Relaxed structures: P42/mnm RuO2(101) on Pnma Sr2Sn(101)

3 cells of RuO2(101) on 1 of Sr2Sn(101), with [10-1] along [010]; the film is strained by −1.7% and −2.2% in the plane and +1.8% along its normal. The learned potential PET-MAD placed the film on the substrate, for up to three pairs of terminations. DFT then relaxed up to 6 Å on each side of the interface, with the rest of the substrate held and the rest of the film rigid, and the same atoms of each slab alone.

The interface (60 O, 30 Ru, 16 Sn and 32 Sr atoms), relaxed in r2SCAN+rVV10:
138
Lattice="5.3505 0 0 0 13.1118 0 0 0 50.4" pbc="T T F"
Sr 4.019 10.256 6.709
Sn 1.335 12.681 6.953
Sr 1.334 2.892 7.294
Sr 4.005 6.163 7.372
Sn 1.33 7.883 8.051
Sr 4.01 0.455 8.501
Sr 1.338 10.776 9.614
Sn 4.011 3.561 9.738
Sr 1.333 5.455 10.408
Sr 4.012 8.26 10.897
Sr 1.337 1.381 11.16
Sn 4.013 11.719 11.319
Sn 1.338 7.367 13.179
Sr 4.013 4.503 13.279
Sr 1.338 10.831 13.554
Sr 4.013 0.57 13.991
Sn 1.338 2.467 14.558
Sr 4.013 8.268 14.942
Sr 1.338 5.451 16.003
Sn 4.013 11.252 16.388
Sr 1.338 0.037 16.954
Sr 4.013 2.889 17.391
Sr 1.338 9.216 17.666
Sn 4.013 6.352 17.766
Sn 1.338 2.001 19.626
Sr 4.013 12.249 19.726
Sr 1.338 5.464 20.001
Sr 4.013 8.316 20.438
Sn 1.338 10.213 21.005
Sr 4.013 2.902 21.389
Sr 1.338 0.085 22.451
Sn 4.013 5.886 22.835
Sr 1.338 7.783 23.401
Sr 4.013 10.634 23.839
Sr 1.338 3.85 24.113
Sn 4.013 0.986 24.213
Sn 1.368 9.706 26.058
Sr 1.356 0.075 26.432
Sr 4.016 6.972 26.502
Sr 4.037 3.055 26.816
Sn 1.363 4.822 27.538
Sr 4.054 10.275 27.75
Sn 4.055 0.405 28.755
O 4.051 7.954 28.866
Sr 1.331 7.741 29.173
Sr 1.379 2.428 30.084
Sr 4.08 5.234 30.097
Sr 1.441 11.567 30.07
Sn 3.906 9.149 30.813
O 0.363 8.079 31.396
O 2.867 3.643 31.528
O 0.174 3.981 31.505
O 0.2 12.768 31.616
O 2.881 12.355 31.698
Ru 1.813 9.06 32.434
Ru 4.386 11.418 32.39
Ru 1.689 0.456 32.538
Ru 4.322 2.703 32.463
Ru 1.657 4.885 32.458
Ru 4.286 7.097 32.534
O 0.616 10.475 33.198
O 3.246 1.385 33.311
O 0.551 1.809 33.263
O 3.172 5.785 33.313
O 0.525 6.149 33.286
O 3.253 10.108 33.309
O 4.576 3.567 34.201
O 1.906 3.978 34.2
O 4.585 12.255 34.209
O 4.572 7.952 34.266
O 1.91 8.322 34.264
O 1.9 12.725 34.292
Ru 3.461 0.486 35.049
Ru 0.765 2.677 35.024
Ru 3.436 4.859 35.035
Ru 0.751 7.032 35.043
Ru 0.766 11.365 35.007
Ru 3.43 9.251 35.059
O 5.023 1.341 35.865
O 2.345 1.812 35.87
O 4.995 5.715 35.879
O 2.318 6.166 35.879
O 5.011 10.084 35.876
O 2.324 10.544 35.885
O 0.93 3.525 36.821
O 3.606 3.989 36.824
O 0.927 7.885 36.833
O 3.6 8.367 36.831
O 0.917 12.251 36.815
O 3.609 12.732 36.827
Ru 5.17 0.477 37.643
Ru 2.495 2.664 37.645
Ru 5.17 4.848 37.643
Ru 2.495 7.035 37.645
Ru 5.17 9.219 37.643
Ru 2.495 11.405 37.645
O 1.403 1.319 38.452
O 4.068 1.827 38.45
O 1.403 5.689 38.452
O 4.068 6.198 38.45
O 1.403 10.06 38.452
O 4.068 10.568 38.45
O 2.661 3.509 39.419
O 5.334 4.008 39.418
O 2.661 7.88 39.419
O 5.334 8.378 39.418
O 2.661 12.25 39.419
O 5.334 12.749 39.418
Ru 1.559 0.461 40.245
Ru 4.233 2.684 40.246
Ru 1.559 4.832 40.245
Ru 4.233 7.055 40.246
Ru 1.559 9.203 40.245
Ru 4.233 11.426 40.246
O 3.133 1.325 41.035
O 0.459 1.818 41.036
O 3.133 5.695 41.035
O 0.459 6.189 41.036
O 3.133 10.066 41.035
O 0.459 10.56 41.036
O 4.393 3.538 42.015
O 1.72 3.975 42.013
O 4.393 7.909 42.015
O 1.72 8.345 42.013
O 4.393 12.279 42.015
O 1.72 12.716 42.013
Ru 3.311 0.581 42.804
Ru 0.636 2.562 42.808
Ru 3.311 4.952 42.804
Ru 0.636 6.933 42.808
Ru 3.311 9.323 42.804
Ru 0.636 11.303 42.808
O 4.799 1.377 43.578
O 2.127 1.775 43.58
O 4.799 5.748 43.578
O 2.127 6.146 43.58
O 4.799 10.118 43.578
O 2.127 10.516 43.58

The slab of Pnma Sr2Sn(101) alone (16 Sn and 32 Sr atoms), relaxed in r2SCAN+rVV10:
48
Lattice="5.3505 0 0 0 13.1118 0 0 0 38.4" pbc="T T F"
Sr 4.019 10.256 7.236
Sn 1.335 12.681 7.479
Sr 1.334 2.892 7.82
Sr 4.005 6.163 7.898
Sn 1.33 7.883 8.577
Sr 4.01 0.455 9.027
Sr 1.338 10.776 10.14
Sn 4.011 3.561 10.264
Sr 1.333 5.455 10.934
Sr 4.012 8.26 11.423
Sr 1.337 1.381 11.686
Sn 4.013 11.719 11.845
Sn 1.338 7.367 13.705
Sr 4.013 4.503 13.805
Sr 1.338 10.831 14.08
Sr 4.013 0.57 14.517
Sn 1.338 2.467 15.084
Sr 4.013 8.268 15.468
Sr 1.338 5.451 16.529
Sn 4.013 11.252 16.914
Sr 1.338 0.037 17.48
Sr 4.013 2.889 17.918
Sr 1.338 9.216 18.192
Sn 4.013 6.352 18.292
Sn 1.338 2.001 20.152
Sr 4.013 12.249 20.252
Sr 1.338 5.464 20.527
Sr 4.013 8.316 20.964
Sn 1.338 10.213 21.531
Sr 4.013 2.902 21.915
Sr 1.338 0.085 22.977
Sn 4.013 5.886 23.361
Sr 1.338 7.783 23.927
Sr 4.013 10.634 24.365
Sr 1.338 3.85 24.64
Sn 4.013 0.986 24.739
Sn 1.337 9.804 26.475
Sr 4.013 6.976 26.711
Sr 1.337 0.095 26.972
Sr 4.013 2.888 27.5
Sn 1.337 4.8 28.179
Sr 4.013 10.727 28.259
Sr 1.337 7.941 29.307
Sn 4.012 0.47 29.902
Sr 1.337 2.194 30.511
Sr 4.011 5.507 30.524
Sn 4.013 8.813 30.883
Sr 1.339 11.187 31.199

The strained slab of P42/mnm RuO2(101) alone (60 O and 30 Ru atoms), relaxed in r2SCAN+rVV10:
90
Lattice="5.3505 0 0 0 13.1118 0 0 0 25.6" pbc="T T F"
O 2.928 3.477 6.876
O 0.255 3.871 6.877
O 2.928 7.847 6.876
O 0.254 8.241 6.877
O 2.928 12.218 6.876
O 0.255 12.612 6.877
Ru 1.741 0.293 7.64
Ru 4.416 2.686 7.64
Ru 1.741 4.664 7.64
Ru 4.416 7.057 7.639
Ru 1.741 9.034 7.639
Ru 4.416 11.427 7.64
O 3.346 1.268 8.43
O 0.671 1.71 8.43
O 3.346 5.639 8.43
O 0.671 6.081 8.43
O 3.346 10.009 8.43
O 0.671 10.452 8.43
O 4.632 3.438 9.402
O 1.958 3.911 9.402
O 4.632 7.808 9.402
O 1.958 8.282 9.402
O 4.632 12.179 9.402
O 1.958 12.653 9.402
Ru 3.519 0.411 10.199
Ru 0.844 2.568 10.198
Ru 3.519 4.781 10.199
Ru 0.844 6.938 10.198
Ru 3.519 9.152 10.199
Ru 0.844 11.309 10.198
O 5.094 1.248 11.026
O 2.418 1.73 11.026
O 5.094 5.618 11.026
O 2.418 6.101 11.026
O 5.094 9.989 11.026
O 2.419 10.472 11.026
O 1 3.431 11.989
O 3.675 3.917 11.989
O 1 7.801 11.989
O 3.675 8.288 11.989
O 1 12.172 11.989
O 3.675 12.659 11.989
Ru 5.251 0.395 12.802
Ru 2.575 2.581 12.804
Ru 5.251 4.765 12.802
Ru 2.575 6.952 12.804
Ru 5.251 9.136 12.802
Ru 2.575 11.322 12.804
O 1.483 1.236 13.611
O 4.149 1.745 13.609
O 1.483 5.606 13.611
O 4.149 6.115 13.609
O 1.483 9.977 13.611
O 4.149 10.486 13.609
O 2.742 3.426 14.578
O 0.064 3.925 14.576
O 2.742 7.797 14.578
O 0.064 8.296 14.576
O 2.742 12.168 14.578
O 0.064 12.666 14.576
Ru 1.64 0.379 15.403
Ru 4.314 2.602 15.405
Ru 1.64 4.749 15.403
Ru 4.314 6.972 15.405
Ru 1.64 9.12 15.403
Ru 4.314 11.343 15.405
O 3.214 1.242 16.194
O 0.539 1.736 16.195
O 3.214 5.612 16.194
O 0.539 6.106 16.195
O 3.214 9.983 16.194
O 0.539 10.477 16.195
O 4.473 3.455 17.174
O 1.8 3.892 17.172
O 4.473 7.826 17.174
O 1.8 8.263 17.172
O 4.473 12.197 17.174
O 1.8 12.633 17.172
Ru 3.391 0.499 17.962
Ru 0.717 2.479 17.966
Ru 3.391 4.869 17.962
Ru 0.717 6.85 17.966
Ru 3.391 9.24 17.962
Ru 0.717 11.221 17.966
O 4.88 1.295 18.737
O 2.208 1.692 18.739
O 4.88 5.665 18.737
O 2.208 6.063 18.739
O 4.88 10.036 18.737
O 2.208 10.434 18.739

The interface (60 O, 30 Ru, 16 Sn and 32 Sr atoms), relaxed in r2SCAN+rVV10:
138
Lattice="5.3505 0 0 0 13.1118 0 0 0 50.4" pbc="T T F"
Sr 1.331 10.574 6.584
Sr 1.34 5.198 7
Sn 4.019 3.381 7.221
Sr 1.344 1.423 7.954
Sr 4.011 8.044 8.128
Sn 4.008 11.55 8.265
Sn 1.338 7.302 10.025
Sr 4.012 4.495 10.243
Sr 1.337 10.865 10.52
Sr 4.014 0.65 10.823
Sn 1.338 2.467 11.493
Sr 4.013 8.268 11.877
Sr 1.338 5.451 12.939
Sn 4.013 11.252 13.323
Sr 1.338 0.037 13.89
Sr 4.013 2.889 14.327
Sr 1.338 9.216 14.602
Sn 4.013 6.352 14.702
Sn 1.338 2.001 16.562
Sr 4.013 12.249 16.662
Sr 1.338 5.464 16.937
Sr 4.013 8.316 17.374
Sn 1.338 10.213 17.941
Sr 4.013 2.902 18.325
Sr 1.338 0.085 19.386
Sn 4.013 5.886 19.77
Sr 1.338 7.783 20.337
Sr 4.013 10.634 20.774
Sr 1.338 3.85 21.049
Sn 4.013 0.986 21.149
Sn 1.338 9.746 23.009
Sr 4.013 6.883 23.109
Sr 1.338 0.098 23.384
Sr 4.013 2.95 23.821
Sn 1.338 4.846 24.388
Sr 4.013 10.648 24.772
Sr 1.338 7.83 25.833
Sn 4.043 0.517 26.225
Sr 1.366 2.378 26.845
Sr 4.006 5.323 26.979
Sr 1.371 11.63 27.279
Sn 4.021 8.857 27.628
Sn 1.319 4.802 29.029
Sr 1.366 8.188 29.92
Sr 4.104 2.325 29.975
Sr 4.103 11.255 29.993
Sn 1.392 0.12 30.639
Sr 3.956 5.962 30.678
O 0.159 2.842 31.82
O 2.921 3.309 31.789
O 0.148 7.309 31.798
O 2.803 7.746 31.786
O 0.227 11.549 31.775
O 2.786 12.024 31.754
Ru 1.736 1.97 32.528
Ru 1.631 6.351 32.679
Ru 4.327 8.552 32.73
Ru 4.396 12.985 32.661
Ru 4.412 4.042 32.763
Ru 1.663 10.717 32.775
O 3.266 5.474 33.444
O 0.605 0.687 33.478
O 3.267 1.138 33.48
O 0.601 5.006 33.522
O 0.537 9.415 33.532
O 3.227 9.85 33.538
O 1.908 7.225 34.43
O 4.582 12.04 34.422
O 1.906 2.873 34.453
O 4.591 7.677 34.46
O 1.919 11.591 34.48
O 4.578 3.308 34.552
Ru 3.458 6.353 35.237
Ru 3.423 1.968 35.264
Ru 0.802 4.17 35.296
Ru 0.789 8.535 35.274
Ru 3.471 10.731 35.275
Ru 0.77 12.934 35.252
O 2.337 0.656 36.099
O 5.012 1.12 36.095
O 2.369 5.027 36.09
O 5.034 5.508 36.097
O 2.359 9.402 36.106
O 5.037 9.868 36.101
O 3.62 7.207 37.047
O 0.941 12.06 37.045
O 3.611 2.83 37.06
O 0.948 3.316 37.064
O 0.95 7.684 37.061
O 3.628 11.587 37.058
Ru 5.191 1.984 37.873
Ru 2.516 4.169 37.87
Ru 5.191 6.355 37.873
Ru 2.516 8.539 37.87
Ru 5.191 10.726 37.873
Ru 2.516 12.91 37.87
O 4.099 0.639 38.68
O 1.414 1.148 38.678
O 4.099 5.01 38.68
O 1.414 5.518 38.678
O 4.099 9.38 38.68
O 1.414 9.889 38.678
O 0.007 2.829 39.647
O 2.68 3.328 39.645
O 0.007 7.2 39.647
O 2.68 7.699 39.645
O 0.007 11.571 39.647
O 2.68 12.069 39.645
Ru 1.579 2.005 40.474
Ru 4.255 4.152 40.472
Ru 1.579 6.375 40.474
Ru 4.255 8.523 40.472
Ru 1.579 10.746 40.474
Ru 4.255 12.894 40.472
O 0.479 0.645 41.263
O 3.155 1.139 41.264
O 0.479 5.016 41.263
O 3.155 5.509 41.264
O 0.479 9.386 41.263
O 3.155 9.88 41.264
O 1.738 2.858 42.243
O 4.416 3.295 42.241
O 1.738 7.229 42.243
O 4.416 7.666 42.241
O 1.738 11.6 42.243
O 4.416 12.036 42.241
Ru 3.333 1.882 43.035
Ru 0.657 4.272 43.031
Ru 3.333 6.253 43.035
Ru 0.657 8.643 43.031
Ru 3.333 10.624 43.035
Ru 0.657 13.014 43.031
O 2.145 0.698 43.806
O 4.824 1.096 43.808
O 2.145 5.068 43.806
O 4.824 5.466 43.808
O 2.145 9.439 43.806
O 4.824 9.837 43.808

The slab of Pnma Sr2Sn(101) alone (16 Sn and 32 Sr atoms), relaxed in r2SCAN+rVV10:
48
Lattice="5.3505 0 0 0 13.1118 0 0 0 38.4" pbc="T T F"
Sr 1.331 10.574 6.946
Sr 1.34 5.198 7.362
Sn 4.019 3.381 7.584
Sr 1.344 1.423 8.316
Sr 4.011 8.044 8.491
Sn 4.008 11.55 8.627
Sn 1.338 7.302 10.387
Sr 4.012 4.495 10.605
Sr 1.337 10.865 10.883
Sr 4.014 0.65 11.186
Sn 1.338 2.467 11.856
Sr 4.013 8.268 12.24
Sr 1.338 5.451 13.302
Sn 4.013 11.252 13.686
Sr 1.338 0.037 14.252
Sr 4.013 2.889 14.69
Sr 1.338 9.216 14.965
Sn 4.013 6.352 15.064
Sn 1.338 2.001 16.925
Sr 4.013 12.249 17.024
Sr 1.338 5.464 17.299
Sr 4.013 8.316 17.736
Sn 1.338 10.213 18.303
Sr 4.013 2.902 18.687
Sr 1.338 0.085 19.749
Sn 4.013 5.886 20.133
Sr 1.338 7.783 20.7
Sr 4.013 10.634 21.137
Sr 1.338 3.85 21.412
Sn 4.013 0.986 21.512
Sn 1.338 9.746 23.372
Sr 4.013 6.883 23.471
Sr 1.338 0.098 23.746
Sr 4.013 2.95 24.183
Sn 1.338 4.846 24.75
Sr 4.013 10.648 25.134
Sr 1.338 7.83 26.196
Sn 4.012 0.547 26.512
Sr 1.337 2.358 27.232
Sr 4.013 5.258 27.525
Sr 1.336 11.607 27.836
Sn 4.013 8.8 28.064
Sn 1.339 4.601 29.785
Sr 1.338 8.094 29.922
Sr 4.01 1.52 30.087
Sn 1.336 12.686 30.874
Sr 4.011 10.894 31.131
Sr 4.014 5.483 31.441
